Relaxed surfaces of CdO (Fm-3m)

Miller indices refer to the conventional cell with roughly a = 4.7 Å. A slab's termination, or an adsorbate's site, needn't be the most stable one. Unless it was free, the lattice is the bulk crystal's, which may come from another functional.

A (100) slab (4 Cd and 4 O atoms), relaxed in r2SCAN:
8
Lattice="3.3275 0 0 0 3.3275 0 0 0 21.4388" pbc="T T F"
Cd 0 0 7.208
O 1.664 1.664 7.192
O 0 0 9.544
Cd 1.664 1.664 9.543
Cd 0 0 11.896
O 1.664 1.664 11.894
O 0 0 14.247
Cd 1.664 1.664 14.231

A (100) slab with CO added as an adsorbate (1 C, 16 Cd and 17 O atoms), relaxed in r2SCAN with the first 16 atoms held:
34
Lattice="6.6551 0 0 0 6.6551 0 0 0 21.4388" pbc="T T F"
O 1.664 1.664 5.942
O 4.991 1.664 5.942
O 1.664 4.991 5.942
O 4.991 4.991 5.942
Cd 0 0 5.958
Cd 3.328 0 5.958
Cd 0 3.328 5.958
Cd 3.328 3.328 5.958
O 0 0 8.294
O 3.328 0 8.294
Cd 1.664 1.664 8.293
Cd 4.991 1.664 8.293
O 0 3.328 8.294
O 3.328 3.328 8.294
Cd 1.664 4.991 8.293
Cd 4.991 4.991 8.293
Cd 3.328 0.004 10.642
Cd 6.651 0.004 10.58
O 1.642 1.643 10.622
Cd 3.329 3.332 10.625
O 5.034 1.64 10.675
Cd 0.003 3.319 10.675
O 1.614 5.023 10.686
O 5.027 5.01 10.698
O 3.27 0.122 12.867
O 3.39 3.434 12.929
Cd 4.894 1.798 13.035
O 0.128 3.139 12.957
Cd 1.716 4.877 13.019
Cd 1.729 1.66 13.082
Cd 4.926 5.021 13.131
O 0.801 6.41 14.293
C 6.172 6.447 14.344
O 5.563 0.713 14.913

A (100) slab with CO added as an adsorbate (1 C, 16 Cd and 17 O atoms), relaxed in r2SCAN with the first 16 atoms held:
34
Lattice="6.6551 0 0 0 6.6551 0 0 0 21.4388" pbc="T T F"
O 1.664 1.664 5.942
O 4.991 1.664 5.942
O 1.664 4.991 5.942
O 4.991 4.991 5.942
Cd 0 0 5.958
Cd 3.328 0 5.958
Cd 0 3.328 5.958
Cd 3.328 3.328 5.958
O 0 0 8.294
O 3.328 0 8.294
Cd 1.664 1.664 8.293
Cd 4.991 1.664 8.293
O 0 3.328 8.294
O 3.328 3.328 8.294
Cd 1.664 4.991 8.293
Cd 4.991 4.991 8.293
O 1.662 1.662 10.64
Cd 0 3.326 10.649
Cd 3.328 3.328 10.644
O 1.661 4.991 10.634
O 4.994 4.991 10.642
Cd 3.327 6.653 10.646
Cd 6.654 0 10.651
O 4.992 1.662 10.661
Cd 1.669 1.663 12.965
Cd 4.973 1.67 13.006
O 0.019 3.323 13.004
O 3.329 3.342 12.992
Cd 1.665 4.989 12.978
Cd 4.991 4.989 12.97
O 0.003 6.635 13.013
O 3.311 6.652 12.991
C 5.744 1.309 15.469
O 6.504 1.066 16.265

A (100) slab with CO added as an adsorbate (1 C, 16 Cd and 17 O atoms), relaxed in r2SCAN with the first 16 atoms held:
34
Lattice="6.6551 0 0 0 6.6551 0 0 0 21.4388" pbc="T T F"
O 1.664 1.664 5.942
O 4.991 1.664 5.942
O 1.664 4.991 5.942
O 4.991 4.991 5.942
Cd 0 0 5.958
Cd 3.328 0 5.958
Cd 0 3.328 5.958
Cd 3.328 3.328 5.958
O 0 0 8.294
O 3.328 0 8.294
Cd 1.664 1.664 8.293
Cd 4.991 1.664 8.293
O 0 3.328 8.294
O 3.328 3.328 8.294
Cd 1.664 4.991 8.293
Cd 4.991 4.991 8.293
Cd 0.002 0 10.644
Cd 3.329 0 10.646
O 1.666 1.664 10.647
O 4.991 1.667 10.642
Cd 0.003 3.328 10.645
O 1.666 4.991 10.647
O 4.991 4.989 10.642
Cd 3.326 3.328 10.651
O 0.01 0 12.982
O 3.349 0 12.998
Cd 1.66 1.661 12.988
Cd 4.998 1.667 12.976
O 3.314 3.328 13.008
O 6.645 3.328 12.998
Cd 1.66 4.994 12.988
Cd 4.998 4.988 12.976
C 2.676 0 15.72
O 3.689 0 16.219

A (100) slab with CO added as an adsorbate (1 C, 16 Cd and 17 O atoms), relaxed in r2SCAN with the first 16 atoms held:
34
Lattice="6.6551 0 0 0 6.6551 0 0 0 21.4388" pbc="T T F"
O 1.664 1.664 5.942
O 4.991 1.664 5.942
O 1.664 4.991 5.942
O 4.991 4.991 5.942
Cd 0 0 5.958
Cd 3.328 0 5.958
Cd 0 3.328 5.958
Cd 3.328 3.328 5.958
O 0 0 8.294
O 3.328 0 8.294
Cd 1.664 1.664 8.293
Cd 4.991 1.664 8.293
O 0 3.328 8.294
O 3.328 3.328 8.294
Cd 1.664 4.991 8.293
Cd 4.991 4.991 8.293
Cd 0 0.003 10.594
Cd 0 3.331 10.64
Cd 3.328 3.312 10.608
O 1.664 5.01 10.647
O 4.991 5.01 10.647
Cd 3.328 0.012 10.678
O 1.648 1.644 10.702
O 5.007 1.644 10.702
O 0 3.363 12.92
O 3.328 0.004 13.01
O 3.328 3.306 12.973
Cd 1.742 4.901 12.993
Cd 4.913 4.901 12.993
Cd 1.692 1.752 13.08
Cd 4.963 1.752 13.08
O 0 6.345 13.072
C 0 0.434 14.227
O 0 6.576 15.312
